Relaxed structures: Al0.5625Ga0.4375Sb/InP0.375Sb0.625 on InP0.375Sb0.625(001)

Each layer is strained to the substrate's lattice, and an alloy is one quasirandom cell.

Bulk Al0.5625Ga0.4375Sb, strained in its (001) plane (9 Al, 7 Ga and 16 Sb atoms), relaxed in r2SCAN+rVV10:
32
Lattice="8.8897 0 0 0 8.8897 0 0 0 12.0112" pbc="T T T"
Ga 4.449 4.449 0.758
Al 8.886 4.449 0.755
Al 4.449 8.886 0.759
Al 8.886 8.886 0.758
Sb 6.659 4.446 2.258
Sb 2.23 4.455 2.25
Sb 2.223 8.88 2.262
Sb 6.667 8.889 2.27
Al 2.226 2.229 3.757
Ga 6.665 2.229 3.756
Ga 2.225 6.66 3.758
Ga 6.664 6.66 3.757
Sb 4.446 6.658 5.249
Sb 8.889 6.657 5.246
Sb 4.455 2.231 5.257
Sb 8.88 2.233 5.254
Ga 4.449 4.449 6.749
Ga 8.886 4.449 6.749
Al 4.449 8.886 6.751
Al 8.886 8.887 6.751
Sb 2.223 4.446 8.24
Sb 6.667 4.454 8.248
Sb 2.224 0 8.254
Sb 6.666 8.88 8.262
Al 2.224 2.228 9.756
Al 6.666 2.226 9.757
Al 2.223 6.662 9.754
Ga 6.665 6.661 9.755
Sb 0 2.224 11.264
Sb 4.445 2.232 11.269
Sb 4.454 6.657 11.261
Sb 8.88 6.665 11.255

Bulk InP0.375Sb0.625, strained in its (001) plane (InP0.375Sb0.625), relaxed in r2SCAN+rVV10:
{"group": "Pm", "cell": {"a": 8.89, "b": 8.89, "c": 12.538, "beta": 90.0}, "sites": [["In", "1a", 0.2531, 0, 0.3123], ["In", "1a", 0.267, 0, 0.8201], ["In", "1a", 0.7294, 0, 0.8255], ["In", "1a", 0.7503, 0, 0.3287], ["In", "1b", 0.2502, 0.5, 0.8057], ["In", "1b", 0.2646, 0.5, 0.3027], ["In", "1b", 0.7313, 0.5, 0.3183], ["In", "1b", 0.7503, 0.5, 0.812], ["In", "2c", 0.0012, 0.2305, 0.5525], ["In", "2c", 0.0194, 0.2491, 0.0786], ["In", "2c", 0.484, 0.2339, 0.0666], ["In", "2c", 0.4973, 0.2494, 0.5403], ["P", "1a", 0.0058, 0, 0.4293], ["P", "1a", 0.493, 0, 0.9457], ["P", "1a", 0.4962, 0, 0.4305], ["P", "1b", 0.4926, 0.5, 0.431], ["P", "2c", 0.2573, 0.2454, 0.1954], ["Sb", "1a", 0.0033, 0, 0.9433], ["Sb", "1b", 0.003, 0.5, 0.4325], ["Sb", "1b", 0.0058, 0.5, 0.9441], ["Sb", "1b", 0.495, 0.5, 0.9435], ["Sb", "2c", 0.2552, 0.2432, 0.6808], ["Sb", "2c", 0.7437, 0.2436, 0.6816], ["Sb", "2c", 0.7464, 0.2451, 0.1916]]}

A superlattice of the two layers (13 Al, 11 Ga, 24 In, 11 P and 37 Sb atoms), relaxed in r2SCAN:
96
Lattice="8.8897 0 0 0 8.8897 0 0 0 36.8275" pbc="T T T"
Al 4.409 0.006 0.617
Al 0.039 0.164 0.707
Al 0.038 4.28 0.686
Ga 4.408 4.433 0.666
Sb 6.649 0.028 2.137
Sb 6.657 4.419 2.139
Sb 2.248 0.02 2.208
Sb 2.234 4.424 2.21
Ga 6.671 6.667 3.624
Al 2.257 2.222 3.736
Ga 6.63 2.224 3.681
Ga 2.222 6.665 3.672
Sb 4.466 2.231 5.246
Sb 8.867 2.232 5.182
Sb 4.457 6.661 5.162
Sb 8.881 6.663 5.165
Ga 4.457 4.468 6.706
Ga 8.879 4.454 6.684
Al 4.455 8.872 6.712
Al 8.881 8.888 6.696
Sb 2.218 4.452 8.2
Sb 6.672 4.458 8.21
Sb 2.222 8.886 8.219
Sb 6.67 8.873 8.227
Al 2.225 2.231 9.733
Al 6.668 2.226 9.724
Al 2.221 6.661 9.739
Ga 6.669 6.657 9.727
Sb 4.467 6.659 11.248
Sb 8.87 6.665 11.243
Sb 4.457 2.236 11.256
Sb 8.882 2.226 11.251
Ga 4.469 4.454 12.775
Al 8.873 4.454 12.766
Al 4.469 8.888 12.771
Al 8.871 8.882 12.764
Sb 2.229 4.459 14.238
Sb 2.221 8.874 14.239
Sb 6.667 4.45 14.328
Sb 6.674 8.886 14.331
Al 2.212 2.222 15.728
Ga 6.68 2.225 15.849
Ga 2.233 6.665 15.751
Ga 6.666 6.666 15.868
Sb 0.052 2.226 17.309
Sb 4.396 2.222 17.252
Sb 0.063 6.665 17.304
Sb 4.392 6.668 17.311
In 4.29 0.033 18.996
In 0.17 4.449 19.038
In 4.29 4.412 18.995
In 0.17 8.887 19.034
Sb 6.656 0.018 20.521
Sb 6.654 4.426 20.523
P 2.249 0.02 20.577
P 2.25 4.425 20.578
In 2.24 2.222 22.043
In 2.316 6.668 21.962
In 6.664 2.222 22.233
In 6.53 6.668 22.16
P 0.04 2.222 23.534
P 4.409 2.222 23.538
P 4.379 6.668 23.55
Sb 0.027 6.667 23.634
In 4.419 0.005 24.944
In 4.419 4.439 24.943
In 0.01 0.19 25.116
In 0.01 4.255 25.115
Sb 2.272 0.064 26.733
Sb 6.606 0.059 26.741
Sb 2.272 4.38 26.731
Sb 6.606 4.385 26.74
In 2.22 6.666 28.314
In 6.671 6.666 28.389
In 2.373 2.223 28.501
In 6.483 2.222 28.558
Sb 0.027 2.223 30.06
P 4.386 2.223 30.079
Sb 0.049 6.665 30.07
Sb 4.402 6.666 30.055
In 4.311 0.147 31.611
In 4.312 4.297 31.613
In 0.171 0.008 31.772
In 0.171 4.435 31.776
P 2.297 0.043 33.237
Sb 6.631 0.049 33.211
P 2.298 4.4 33.241
Sb 6.632 4.394 33.216
In 2.375 6.667 34.598
In 2.27 2.221 34.727
In 6.477 6.667 34.806
In 6.656 2.22 34.96
P 0.066 2.218 36.239
Sb 0.034 6.67 36.204
P 4.402 2.215 36.281
P 4.375 6.672 36.272
